Relaxed surfaces of SnInFe6 (P-6m2)

Miller indices refer to the conventional cell with roughly a = 5.5 Å, c = 4.4 Å. A slab's termination, or an adsorbate's site, needn't be the most stable one. Unless it was free, the lattice is the bulk crystal's, which may come from another functional.

A (10-10) slab (18 Fe, 3 In and 3 Sn atoms, net moment 47.7 μB), relaxed in r2SCAN with the first 8 atoms held:
24
Lattice="4.3322 0 0 0 5.4828 0 0 0 27.002" pbc="T T F"
In 2.166 0 11.918
Fe 2.166 2.741 12.072
Fe 0 1.507 12.788
Fe 0 3.976 12.788
Fe 2.166 1.504 14.215
Fe 2.166 3.979 14.215
Fe 0 2.741 14.927
Sn 0 0 15.084
In 2.166 2.741 7.028
Fe 2.166 0 7.462
Fe 0 1.248 8.04
Fe 0 4.235 8.04
Fe 2.166 1.277 9.474
Fe 2.166 4.206 9.474
Fe 0 0 10.162
Sn 0 2.741 10.341
In 2.166 2.741 16.661
Fe 2.166 0 16.866
Fe 0 1.284 17.506
Fe 0 4.199 17.506
Fe 2.166 1.265 18.975
Fe 2.166 4.218 18.975
Fe 0 0 19.504
Sn 0 2.741 19.938

A (11-20) slab (24 Fe, 4 In and 4 Sn atoms, net moment 64 μB), relaxed in r2SCAN:
32
Lattice="4.3322 0 0 0 9.4965 0 0 0 25.0393" pbc="T T F"
Fe 0 7.218 7.375
Fe 2.166 8.534 7.54
In 2.166 1.618 8.209
Sn 0 4.686 8.208
Fe 2.166 6.362 8.559
Fe 0 9.402 8.57
Fe 0 7.22 9.735
Fe 0 2.488 9.842
Fe 2.166 3.904 9.782
Fe 2.166 8.637 9.88
Fe 2.166 1.738 11.002
Fe 0 4.62 11.003
In 2.166 6.31 11.247
Sn 0 0.052 11.265
Fe 0 2.512 12.338
Fe 2.166 3.837 12.282
Fe 0 7.26 12.701
Fe 2.166 8.585 12.758
In 2.166 1.562 13.792
Sn 0 4.8 13.774
Fe 2.166 6.486 14.037
Fe 0 9.368 14.036
Fe 2.166 3.888 15.159
Fe 0 7.236 15.197
Fe 0 2.471 15.305
Fe 2.166 8.652 15.258
Fe 2.166 1.614 16.48
Fe 0 4.654 16.469
In 2.166 6.367 16.83
Sn 0 9.435 16.832
Fe 2.166 3.786 17.499
Fe 0 2.47 17.665

A (0001) slab (18 Fe, 3 In and 3 Sn atoms, net moment 48.3 μB), relaxed in r2SCAN with the first 8 atoms held:
24
Lattice="5.4828 0 0 -2.7414 4.7483 0 0 0 25.1706" pbc="T T F"
Sn 0 0 11.502
Fe 2.741 0.157 11.502
Fe 1.507 2.296 11.502
Fe 3.976 2.296 11.502
Fe 1.504 0.868 13.668
Fe 3.979 0.868 13.668
Fe 2.741 3.012 13.668
In 0 3.166 13.668
Sn 0 0 6.84
Fe 2.741 0.089 7.27
Fe 1.448 2.33 7.27
Fe 4.035 2.33 7.27
Fe 1.483 0.856 9.3
Fe 4 0.856 9.3
Fe 2.741 3.035 9.3
In 0 3.166 9.412
Sn 0 0 15.77
Fe 2.741 0.13 15.871
Fe 1.484 2.309 15.871
Fe 3.999 2.309 15.871
Fe 1.459 0.842 17.907
Fe 4.024 0.842 17.907
Fe 2.741 3.064 17.907
In 0 3.166 18.383

A (21-30) slab (36 Fe, 6 In and 6 Sn atoms, net moment 96.1 μB), relaxed in r2SCAN with the first 22 atoms held:
48
Lattice="4.3322 0 0 0 14.5062 0 0 0 26.0108" pbc="T T F"
Fe 2.166 9.793 10.759
Sn 0 1.036 10.913
Fe 0 8.392 11.032
Fe 2.166 5.08 11.395
In 2.166 12.434 11.511
Fe 0 3.678 11.662
Fe 0 10.725 11.84
Fe 2.166 7.922 12.38
Fe 2.166 0.468 12.554
Sn 0 6.217 12.708
Fe 0 13.573 12.826
Fe 2.166 10.261 13.19
In 2.166 3.108 13.306
Fe 0 8.859 13.457
Fe 0 1.4 13.635
Fe 2.166 13.103 14.174
Fe 2.166 5.649 14.349
Sn 0 11.398 14.502
Fe 0 4.247 14.621
Fe 2.166 0.935 14.984
In 2.166 8.289 15.101
Fe 0 14.039 15.251
Fe 2.166 14.01 7.256
In 2.166 2.199 7.747
Fe 0 12.695 7.706
Fe 0 0.511 8.261
Fe 2.166 12.039 8.852
Sn 0 10.323 9.044
Fe 2.166 4.587 9.081
Fe 0 3.207 9.23
In 2.166 7.277 9.589
Fe 2.166 14.406 9.561
Fe 0 13.024 10.007
Fe 0 5.559 10.067
Fe 2.166 2.699 10.554
Fe 0 6.628 15.445
Fe 2.166 3.719 15.949
Fe 2.166 10.794 16.024
Sn 0 2.041 16.397
Fe 0 9.387 16.429
Fe 2.166 6.083 16.767
Fe 0 4.726 16.923
In 2.166 13.499 17.005
Fe 0 11.738 17.181
Fe 2.166 8.779 17.74
Sn 0 7.099 18.236
Fe 2.166 11.101 18.335
Fe 0 9.77 18.738
